Relaxed surfaces of TlInCl2 (P213)

Miller indices refer to the conventional cell with roughly a = 12.3 Å. A slab's termination, or an adsorbate's site, needn't be the most stable one. Unless it was free, the lattice is the bulk crystal's, which may come from another functional.

A (100) slab (32 Cl, 16 In and 16 Tl atoms), relaxed in r2SCAN+rVV10 with the first 16 atoms held:
64
Lattice="12.271 0 0 0 12.271 0 0 0 27.8754" pbc="T T F"
Cl 5.859 8.647 13.336
Cl 0.002 3.636 13.353
In 0.406 6.541 13.532
Tl 3.048 2.726 13.563
Tl 6.508 5.763 13.565
In 3.056 8.849 13.562
Cl 9.76 0.602 13.661
Cl 9.771 6.721 13.935
Cl 3.636 11.686 13.94
Cl 3.625 5.533 14.214
Tl 0.373 0.373 14.311
Tl 9.183 3.409 14.312
In 9.192 9.558 14.313
In 6.541 11.865 14.343
Cl 6.138 2.5 14.523
Cl 11.994 9.76 14.54
Cl 0.453 3.599 7.401
Tl 12.08 6.491 7.401
Tl 2.854 9.67 7.418
In 3.132 3.575 7.703
Cl 2.449 0.434 7.998
Cl 2.629 6.61 8.095
In 12.017 0.286 8.412
Cl 0.111 9.624 8.43
Cl 3.633 9.744 10.232
Cl 11.635 5.86 10.259
In 11.911 3.083 10.394
Cl 2.478 3.665 10.49
Cl 5.533 6.011 10.533
Tl 6.515 9.184 10.519
Tl 3.45 0.35 10.825
In 9.531 0.303 10.895
In 2.821 6.571 10.899
Tl 8.912 6.568 11.014
In 0.406 9.121 11.235
Tl 5.862 2.992 11.28
Cl 0.547 11.992 11.299
Cl 8.678 3.574 11.375
Cl 6.698 12.166 11.442
Cl 9.753 9.699 11.497
Cl 0.562 6.24 16.434
Cl 3.617 8.708 16.379
Cl 2.543 2.561 16.5
Tl 11.998 3.143 16.595
Cl 6.682 6.415 16.577
In 6.541 9.285 16.64
Tl 2.776 11.839 16.861
In 3.395 5.833 16.98
In 8.957 11.835 16.976
Tl 9.585 5.786 17.051
Cl 11.668 0.125 17.343
Cl 8.613 2.471 17.385
Tl 0.38 9.222 17.357
In 5.776 3.053 17.481
Cl 5.499 0.276 17.616
Cl 9.769 8.662 17.644
Cl 6.246 8.783 19.445
In 5.881 5.849 19.463
Cl 8.765 11.796 19.78
Cl 8.584 5.702 19.877
In 9.268 2.561 20.173
Cl 6.589 2.537 20.475
Tl 8.99 8.737 20.458
Tl 5.945 11.915 20.475

A (100) slab (32 Cl, 16 In and 16 Tl atoms), relaxed in r2SCAN+rVV10:
64
Lattice="12.271 0 0 0 12.271 0 0 0 26.6939" pbc="T T F"
In 9.654 0.263 7.236
Tl 5.917 2.727 7.712
Cl 8.646 3.641 7.826
Tl 10.785 5.68 7.769
Cl 0.456 11.956 7.815
Cl 6.71 0.049 7.925
In 0.256 9.282 7.938
Cl 9.709 9.688 7.933
Cl 12.198 3.79 9.727
Tl 6.531 5.953 9.706
Cl 5.851 8.811 9.663
Tl 2.968 2.641 9.806
In 3.19 9.087 9.887
Cl 9.72 0.58 10.076
In 0.863 6.566 10.142
Cl 9.623 6.721 10.233
Cl 3.524 5.529 10.434
Cl 3.644 11.786 10.41
Tl 0.34 0.424 10.569
In 9.113 9.545 10.588
In 6.518 11.878 10.617
Cl 6.057 2.583 10.712
Tl 9.096 3.368 10.726
Cl 12.003 9.741 10.821
Cl 6.712 6.414 12.616
Cl 2.543 2.554 12.684
Cl 3.6 8.658 12.668
Cl 0.621 6.155 12.831
In 6.505 9.223 12.865
Tl 11.923 3.094 12.963
In 3.604 5.714 13.341
Tl 9.54 5.815 13.317
In 8.667 11.85 13.353
Tl 2.731 11.95 13.377
Tl 0.348 9.23 13.731
In 5.766 3.088 13.829
Cl 11.65 0.02 13.863
Cl 8.671 2.522 14.026
Cl 9.728 8.69 14.01
Cl 5.559 0.279 14.078
Cl 0.268 3.606 15.873
Cl 6.214 8.719 15.982
Tl 3.175 9.504 15.968
In 3.158 3.41 16.106
In 5.753 5.743 16.076
Tl 11.931 6.56 16.125
Cl 8.627 5.651 16.283
Cl 8.747 11.665 16.26
Cl 2.648 0.586 16.461
In 11.408 0.431 16.552
Cl 2.551 6.715 16.618
In 9.081 2.951 16.807
Tl 9.303 8.776 16.888
Cl 6.42 2.676 17.031
Cl 0.073 9.925 16.967
Tl 5.74 12.089 16.988
In 12.015 3.147 18.756
Cl 2.562 3.553 18.761
Cl 5.561 6.184 18.769
Cl 11.815 5.82 18.879
Cl 3.625 9.776 18.868
Tl 1.486 11.815 18.925
Tl 6.354 8.863 18.982
In 2.617 6.399 19.458

A (110) slab (64 Cl, 32 In and 32 Tl atoms), relaxed in r2SCAN+rVV10:
128
Lattice="12.271 0 0 0 17.3539 0 0 0 32.7667" pbc="T T F"
Tl 3.748 10.89 7.249
Tl 2.565 6.342 7.592
In 8.704 6.398 7.603
Tl 2.697 2.747 7.926
Cl 6.375 10.149 8.056
Cl 11.815 6.274 8.239
Cl 5.613 6.427 8.285
Cl 0 2.247 8.582
Cl 2.532 8.851 8.97
Cl 8.681 4.163 9.223
Tl 6.763 13.008 9.304
Tl 11.807 8.987 9.492
Cl 3.704 12.5 9.645
Tl 6.782 0.447 9.769
Cl 3.589 0.797 9.803
Tl 5.832 3.954 9.821
Cl 8.682 7.874 10.038
In 0.238 17.21 10.042
Cl 2.537 4.765 10.162
In 5.814 8.495 10.178
In 0.321 13.733 10.159
In 11.663 4.435 10.363
Cl 9.747 13.4 10.418
Cl 9.685 0.003 10.772
Cl 5.925 15.378 11.174
In 3.157 15.292 11.443
Cl 0.601 11.358 11.725
Tl 9.543 10.627 11.758
In 3.474 10.692 11.759
Cl 0.204 7.452 11.895
Cl 6.719 11.516 11.852
Cl 6.345 5.659 12.104
In 3.038 7.181 12.057
Cl 0.572 1.547 12.214
Tl 3.402 2.448 12.246
In 9.178 5.98 12.156
In 9.585 2.45 12.321
Cl 6.691 1.779 12.42
In 9.147 15.144 12.583
Cl 12.05 15.073 12.753
Cl 3.661 13.099 13.382
In 5.723 8.692 13.621
Cl 3.632 16.967 13.769
In 11.877 4.577 13.906
Cl 8.562 8.277 13.856
In 6.496 13.304 13.997
Cl 2.464 5.189 14.13
Tl 11.829 9.21 14.18
In 6.53 16.781 14.245
Cl 9.74 12.26 14.272
Cl 9.751 0.622 14.475
Tl 5.702 4.116 14.505
Tl 0.36 12.751 14.52
Tl 0.359 17.329 14.704
Cl 2.449 8.906 14.795
Cl 8.602 4.309 15.037
Cl 6.114 10.9 15.544
Tl 3.022 2.213 15.848
Cl 11.629 6.699 15.759
Cl 5.506 6.888 15.992
Tl 2.711 14.949 16.083
In 8.798 14.927 16.141
Cl 12.264 2.969 16.335
Tl 3.075 11.345 16.333
Cl 6.128 1.37 16.432
Tl 9.21 10.348 16.434
In 2.663 6.765 16.626
Tl 8.847 6.743 16.684
Cl 11.642 14.805 16.775
Tl 9.158 2.125 16.919
Cl 5.493 14.993 17.008
Cl 12.25 10.792 17.222
Cl 2.466 0.03 17.73
Cl 8.585 12.787 17.971
Tl 6.494 4.363 18.063
Tl 6.495 8.941 18.247
Tl 11.838 0.223 18.262
Cl 3.615 3.716 18.291
In 0.395 4.911 18.522
Cl 3.604 9.432 18.494
Tl 5.694 12.482 18.587
Cl 8.599 16.503 18.636
In 0.361 8.388 18.77
Cl 2.427 13.415 18.911
In 5.742 17.115 18.861
Cl 9.767 4.725 18.997
In 11.859 13 19.146
Cl 9.797 8.593 19.385
Cl 5.915 6.62 20.014
In 3.011 6.548 20.183
Cl 0.555 2.56 20.347
In 3.449 1.889 20.446
Tl 9.537 1.89 20.521
Cl 6.708 2.792 20.553
In 3.043 15.712 20.611
In 9.173 14.512 20.709
Cl 0.21 16.033 20.662
Cl 0.584 10.176 20.915
Cl 6.339 14.24 20.872
Cl 6.736 10.334 21.042
In 9.61 11 21.007
Tl 3.408 11.065 21.009
In 9.293 6.4 21.323
Cl 12.06 6.315 21.592
Cl 3.55 4.336 21.994
Cl 3.611 8.292 22.349
In 5.528 17.257 22.403
In 6.457 7.96 22.607
In 11.95 13.197 22.589
Cl 8.673 16.927 22.605
In 6.373 4.482 22.725
Cl 2.547 13.819 22.728
Tl 11.967 0.385 22.946
Cl 9.724 3.542 22.964
Tl 0.647 3.891 22.997
Cl 9.839 9.192 23.122
Tl 5.671 12.705 23.274
Cl 2.545 0.175 23.544
Tl 0.628 8.684 23.462
Cl 8.668 12.842 23.797
Cl 6.135 2.092 24.185
Cl 11.748 15.265 24.481
Cl 5.679 15.418 24.527
Cl 0.239 11.544 24.71
Tl 8.832 1.591 24.841
In 2.568 15.295 25.164
Tl 8.701 15.35 25.175
Tl 9.884 10.803 25.518

A (201) slab (64 Cl, 32 In and 32 Tl atoms), relaxed in r2SCAN+rVV10 with the first 48 atoms held:
128
Lattice="12.271 0 0 0 27.4389 0 0 0 26.1599" pbc="T T F"
Cl 11.669 12.349 10.991
Cl 5.55 12.599 11.104
Cl 8.647 18.792 11.096
Cl 0.585 26.323 11.106
Cl 6.738 26.563 11.238
Cl 3.636 4.963 11.353
In 3.422 25.726 11.455
Tl 9.545 25.723 11.463
Cl 9.76 6.15 11.634
In 6.541 4.944 11.794
In 2.713 12.678 11.791
Tl 8.862 12.674 11.798
Tl 5.763 18.707 11.779
Cl 2.5 19.73 11.876
Tl 0.373 5.655 12.113
Cl 3.645 1.114 12.209
In 11.865 19.389 12.157
Tl 3.048 8.094 12.497
In 6.511 1.541 12.673
Cl 0.002 9.001 12.715
Tl 6.51 15.262 12.688
Cl 3.611 15.821 12.741
Cl 0.277 22.718 12.695
In 3.079 22.436 12.807
Cl 9.747 0.643 13.227
In 9.215 21.466 13.162
Tl 0.375 1.201 13.281
Cl 6.138 7.462 13.254
In 0.376 14.923 13.296
Cl 6.412 21.184 13.274
Tl 9.183 8.37 13.472
Cl 9.781 15.35 13.759
In 5.73 24.514 13.812
Tl 6.508 10.809 13.856
Cl 8.635 24.173 14.093
Tl 2.726 3.79 14.171
In 8.849 3.785 14.178
In 0.406 11.52 14.175
Tl 11.898 25.195 14.19
Cl 3.625 10.313 14.335
Tl 3.409 18.179 14.506
In 9.558 18.176 14.514
Cl 9.771 11.5 14.616
Cl 0.602 17.339 14.731
Cl 11.686 3.864 14.865
Cl 6.721 17.579 14.863
Cl 2.511 25.11 14.873
Cl 5.533 4.114 14.978
Tl 6.555 4.481 7.239
Cl 3.611 4.678 7.4
In 0.178 3.85 8.023
Cl 9.635 4.309 8.344
In 5.99 13.62 8.409
Tl 6.522 27.146 8.407
Tl 11.955 14.26 8.804
In 8.75 20.366 8.784
In 0.336 0.513 8.873
Cl 8.747 13.386 8.855
Tl 2.526 20.265 8.9
Tl 3.439 6.96 9.03
In 9.617 7.195 9.029
Cl 3.653 26.837 8.981
Cl 9.759 0.458 9.246
Cl 0.483 6.299 9.232
Cl 5.936 2.477 9.335
Cl 6.635 6.597 9.363
Cl 2.573 13.999 9.393
Cl 11.715 20.405 9.518
Cl 5.605 20.578 9.5
In 3.155 2.517 9.563
Cl 6.153 16.134 9.617
Cl 2.528 22.991 9.618
Tl 11.929 23.392 9.852
In 12.05 9.738 9.975
Tl 3.114 16.798 10.023
Cl 2.554 10.345 10.271
Cl 8.619 22.586 10.531
Tl 5.869 9.393 10.621
Tl 9.225 15.985 10.581
In 9.1 2.789 10.691
Cl 12.028 2.925 10.846
In 5.701 22.996 10.784
Cl 8.717 9.809 10.931
Cl 0.032 16.559 10.882
Cl 5.799 13.472 15.016
Cl 6.224 27.19 14.957
Cl 2.495 6.599 15.102
In 2.959 13.473 15.069
Tl 3.233 0.447 15.37
In 11.882 20.697 15.428
Tl 11.81 7.013 15.462
Cl 2.527 21.285 15.506
Tl 9.273 27.091 15.92
Cl 8.643 6.081 15.976
Tl 5.811 20.453 16.119
In 5.785 6.662 16.231
Cl 0.095 0.324 16.295
In 9.224 13.827 16.346
Cl 0.506 9.892 16.543
Cl 11.964 13.847 16.518
Cl 8.714 20.925 16.492
Cl 11.788 23.328 16.493
Cl 5.64 23.512 16.457
Cl 8.648 2.437 16.684
Cl 6.624 10.2 16.717
In 3.511 9.415 16.982
Tl 9.575 9.49 16.988
Cl 9.654 17.119 17.126
Tl 8.594 23.746 17.059
Cl 2.54 3.299 17.214
In 2.394 23.555 17.203
Tl 5.642 2.343 17.348
Cl 3.522 17.097 17.336
In 6.412 16.359 17.445
In 12.007 2.847 17.581
Cl 3.462 12.188 17.573
Tl 0.401 16.658 17.636
In 6.38 12.791 17.857
In 2.841 6.044 18.005
Cl 0.26 19.752 18.011
Cl 0.139 6.157 18.097
Tl 3.208 19.805 18.349
In 9.118 4.767 18.467
Cl 6.369 4.815 18.606
Cl 9.707 11.769 18.608
Tl 0.379 11.975 18.69
Cl 6.489 18.752 18.738
Tl 9.407 19.394 18.935

A (210) slab (64 Cl, 32 In and 32 Tl atoms), relaxed in r2SCAN+rVV10 with the first 48 atoms held:
128
Lattice="12.271 0 0 0 27.4389 0 0 0 26.3759" pbc="T T F"
Cl 3.645 18.094 11.041
Cl 2.524 4.359 11.087
Cl 11.669 11.35 11.32
Cl 8.626 3.341 11.558
Tl 11.897 4.412 11.645
Cl 5.55 11.482 11.56
Cl 9.747 17.106 11.573
In 6.511 18.157 11.668
Cl 0.602 24.073 11.818
In 5.76 3.804 11.985
Tl 0.375 17.521 11.951
Cl 6.721 24.186 12.068
Tl 3.409 24.88 12.142
In 9.558 24.873 12.147
In 2.713 11.133 12.157
Tl 8.862 11.125 12.16
Cl 6.133 15.361 12.418
Tl 6.508 8.398 12.688
Cl 3.636 21.687 12.666
Cl 3.625 7.715 12.773
Cl 6.412 0.584 12.959
In 9.215 0.877 13.039
Tl 9.223 14.604 13.05
In 6.541 21.407 13.007
In 3.079 1.866 13.337
Tl 3.088 15.579 13.326
Cl 0.277 2.16 13.417
In 0.406 8.776 13.369
Cl 9.76 22.468 13.603
Cl 9.771 8.495 13.71
Tl 0.373 21.784 13.688
Cl 12.269 14.822 13.957
In 3.422 5.31 14.229
Tl 9.545 5.302 14.234
In 8.849 19.049 14.219
Tl 2.726 19.058 14.216
Cl 0.585 5.997 14.308
Tl 6.51 12.662 14.425
In 11.895 26.379 14.391
Cl 6.738 6.109 14.558
In 0.376 12.026 14.708
Tl 5.761 25.77 14.731
Cl 3.611 13.077 14.803
Cl 11.686 18.7 14.816
Cl 2.49 26.842 14.818
Cl 5.533 18.833 15.056
Cl 9.781 12.089 15.335
Cl 8.66 25.824 15.289
Tl 6.583 19.363 7.237
Cl 3.646 18.861 7.424
Cl 6.359 11.639 7.6
In 9.069 11.654 7.759
Cl 0.193 13.031 8.022
In 2.921 13.081 8.125
In 0.221 19.811 8.134
Tl 2.747 26.491 8.061
Cl 9.654 19.415 8.323
Cl 0.036 25.862 8.525
Tl 9.639 16.414 8.668
In 3.411 16.524 8.702
In 8.765 2.591 8.822
In 12.043 10.043 8.848
Tl 2.552 2.573 8.855
Cl 0.522 17.128 8.936
Cl 6.69 17.076 9.059
Tl 6.807 23.798 9.11
In 0.266 23.119 9.223
Tl 5.648 9.45 9.275
Cl 3.622 24.092 9.308
Cl 11.792 2.282 9.446
Cl 2.595 10.396 9.382
Cl 5.59 2.435 9.513
Cl 5.923 21.026 9.603
Cl 8.7 0 9.741
Cl 8.686 9.437 9.708
In 5.768 13.901 9.801
In 3.116 20.79 9.819
Cl 8.629 13.429 9.927
Cl 9.701 23.075 9.921
Tl 3.079 7.053 9.981
Tl 5.838 27.087 10.276
Cl 6.274 6.155 10.488
Tl 11.837 14.233 10.554
Cl 0.12 7.622 10.741
Cl 2.545 0.259 10.828
Tl 9.305 6.837 10.932
In 11.681 27.315 10.881
Cl 2.503 13.733 10.986
In 9.141 20.375 10.968
Cl 12.004 20.276 11.05
Cl 5.878 9.924 15.314
Cl 8.704 16.417 15.291
In 2.992 9.804 15.435
Tl 3.094 23.371 15.442
Cl 8.663 2.488 15.542
In 5.535 2.883 15.474
Tl 5.847 15.954 15.623
Cl 6.167 22.56 15.707
Tl 11.968 3.098 16.104
Cl 0.052 23.753 16.083
Cl 2.533 16.624 16.262
Tl 9.217 23.128 16.439
Cl 3.566 7.129 16.452
In 12.008 16.198 16.474
In 9.258 9.438 16.607
Cl 2.624 20.791 16.6
Cl 2.545 2.753 16.674
Cl 11.707 0.292 16.837
Cl 12.081 9.169 16.789
Cl 8.772 19.987 16.832
Cl 5.639 0.45 16.931
Cl 9.761 6.079 17.065
In 6.426 7.081 17.149
Tl 11.972 20.679 17.117
Tl 0.675 6.39 17.264
Cl 0.527 13.107 17.306
Cl 6.614 13.112 17.431
In 5.94 20.318 17.411
Tl 8.673 0.172 17.512
In 2.67 0.167 17.564
In 9.557 13.713 17.703
Tl 3.433 13.865 17.667
Cl 6.173 4.344 17.848
Cl 3.496 10.786 18.038
In 6.318 10.42 18.228
Tl 8.871 3.688 18.313
Cl 9.782 11.281 18.951
Tl 0.436 10.823 19.157

A (311) slab (96 Cl, 48 In and 48 Tl atoms), relaxed in r2SCAN+rVV10 with the first 68 atoms held:
192
Lattice="17.3539 0 0 8.6769 28.7782 0 0 0 25.3388" pbc="T T F"
Cl 11.246 15.737 10.546
Cl 21.28 22.928 10.566
Cl 13.015 8.23 10.739
Cl 5.692 16.363 10.9
In 17.354 0.346 11.216
Cl 2.989 2.051 11.167
Cl 15.197 15.613 11.248
Cl 13.637 23.991 11.308
Cl 14.595 2.398 11.363
In 2.427 7.291 11.391
Cl 5.107 9.388 11.395
Tl 8.45 14.461 11.38
Cl 7.908 23.777 11.395
Cl 16.732 9.186 11.505
Cl 6.911 1.85 11.603
Tl 10.595 6.797 11.638
In 10.831 22.046 11.597
Tl 13.243 28.387 11.598
In 13.015 13.697 11.706
In 19.007 21.602 11.832
Tl 7.014 7.182 11.856
Cl 4.569 5.557 11.984
Tl 15.208 6.728 12.026
In 15.458 21.968 12.038
In 12.757 0.379 12.064
Cl 10.446 26.931 12.052
In 9.25 0.173 12.195
Cl 18.171 4.986 12.23
In 21.119 14.562 12.195
Cl 20.875 19.375 12.23
Tl 23.583 21.503 12.244
In 17.612 14.33 12.271
Cl 23.849 27.552 12.403
Cl 17.124 18.822 12.514
Cl 19.721 26.026 12.459
Cl 16 26.806 12.76
Cl 19.555 11.568 12.852
Cl 13.015 20.607 12.927
Cl 10.027 12.574 12.989
Cl 6.105 13.038 13.112
Cl 9.092 20.236 13.091
In 12.773 10.538 13.228
Tl 11.097 17.766 13.25
Tl 8.15 10.306 13.341
Tl 22.22 24.695 13.341
Cl 12.6 5.102 13.442
Cl 15.774 12.505 13.382
Tl 6.484 18.109 13.444
In 17.596 24.46 13.448
In 19.266 17.261 13.474
Cl 8.677 4.74 13.624
In 2.685 3.261 13.695
Tl 14.678 17.689 13.686
Cl 10.648 8.779 13.807
Cl 8.677 16.161 13.784
Tl 13.015 25.49 13.79
Cl 17.766 1.442 13.912
In 10.861 2.798 13.888
Tl 15.464 3.643 13.88
Tl 8.421 25.219 13.92
Cl 10.814 23.515 14.003
In 6.234 3.188 14.108
Tl 4.594 10.419 14.114
Cl 2.569 7.888 14.245
Tl 17.354 10.147 14.24
Cl 12.603 15.079 14.266
Cl 4.338 0.381 14.439
Cl 14.369 8.515 14.6
In 8.887 8.306 7.501
Cl 11.44 9.864 7.506
Cl 14.447 24.052 7.47
In 11.275 15.313 7.621
Cl 8.087 2.786 7.722
Cl 13.557 3.017 7.662
Cl 6.043 10.253 7.701
Tl 16.834 22.238 7.698
In 10.842 1.408 7.848
Tl 13.26 7.61 7.753
Cl 13.774 17.174 7.802
Cl 23.871 23.489 7.75
Cl 8.289 16.788 7.899
Cl 15.497 9.677 8.036
Tl 19.261 14.173 8.127
Tl 6.792 14.5 8.15
Tl 15.583 15.002 8.246
In 21.97 21.52 8.156
In 1.25 0.391 8.307
Cl 13.337 13.378 8.409
Cl 10.501 6.056 8.508
In 4.299 8.422 8.571
Cl 9.379 12.946 8.605
In 15.236 1.285 8.683
In 17.732 8.198 8.746
In 12.563 22.532 8.718
Cl 8.531 26.719 8.74
Cl 12.065 27.439 8.704
Tl 6.536 0.741 8.778
Cl 2.333 5.179 8.808
In 8.843 22.345 8.819
Cl 6.384 6.671 8.901
Cl 16.048 5.973 9.198
Cl 21.709 28.442 9.345
Cl 18.741 20.392 9.39
Tl 4.866 3.979 9.494
Cl 10.832 19.558 9.502
Cl 14.829 20.882 9.472
Tl 19.704 25.711 9.522
Cl 17.75 28.083 9.471
Tl 16.744 18.205 9.625
In 21.364 18.333 9.594
Cl 6.918 20.386 9.628
Tl 15.149 25.961 9.594
In 17.68 3.707 9.719
In 11.312 11.24 9.789
Cl 3.958 12.98 9.814
In 10.66 25.288 9.751
Tl 23.337 25.58 9.823
Tl 12.968 4.698 9.939
Cl 17.456 12.697 9.935
Tl 8.48 4.421 10.026
Cl 19.254 16.419 9.986
Cl 17.341 23.987 10.017
Tl 6.932 11.458 10.078
Cl 9.06 9.265 10.281
In 19.57 10.668 10.261
In 14.714 11.016 10.288
Cl 10.848 2.615 10.426
Tl 13.198 18.209 10.373
Tl 8.687 17.935 10.451
In 17.395 21.321 14.865
Cl 20.306 23 14.932
Cl 6.542 7.872 15.053
Cl 4.923 16.177 15.098
Cl 14.661 23.309 15.133
Cl 13.808 1.509 15.177
Tl 17.103 6.556 15.209
In 19.761 28.13 15.21
Cl 8.07 1.336 15.267
Tl 21.979 20.61 15.312
Cl 6.893 22.825 15.308
Cl 16.453 16.086 15.442
Tl 24.398 28.092 15.387
In 10.296 13.56 15.54
In 19.362 14.187 15.547
Tl 10.632 27.714 15.472
In 4.431 6.03 15.631
Tl 15.301 27.576 15.634
In 6.614 13.966 15.692
Cl 19.25 19.036 15.728
In 12.748 21.258 15.672
In 9.246 20.967 15.828
In 8.934 6.327 15.926
In 12.556 6.462 15.881
Cl 12.253 11.507 15.919
Tl 14.902 13.543 15.937
Cl 17.962 25.841 15.931
Cl 22.168 26.267 15.885
Cl 8.591 11.01 16.183
Cl 11.026 18.175 16.204
Cl 14.867 19.446 16.208
Cl 7.366 18.905 16.33
Cl 10.885 3.839 16.633
Cl 4.432 12.54 16.583
In 3.797 2.904 16.656
Cl 18.673 4.508 16.667
Cl 14.717 5.024 16.686
In 10.669 9.108 16.702
In 8.735 16.47 16.705
Cl 17.437 12.172 16.81
Tl 13.465 16.775 16.834
Tl 19.61 9.781 16.882
Tl 16.874 2.403 17.02
Cl 7.165 4.744 17.018
Cl 12.562 25.867 16.964
Tl 15.121 10.036 17.203
Cl 8.708 25.521 17.155
In 10.872 23.789 17.278
Cl 1.996 0.965 17.538
Tl 6.096 9.807 17.458
Tl 21.559 17.802 17.529
Cl 17.28 8.221 17.574
Tl 17.357 17.896 17.646
Cl 17.595 22.078 17.555
In 23.471 24.285 17.604
Tl 15.841 24.432 17.576
In 20.022 23.532 17.731
Cl 11.062 0.245 17.776
Cl 4.071 7.6 17.791
Cl 19.442 15.744 17.793
Tl 13.096 2.394 17.89
Tl 8.732 2.277 17.973
Cl 21.417 21.145 18.024
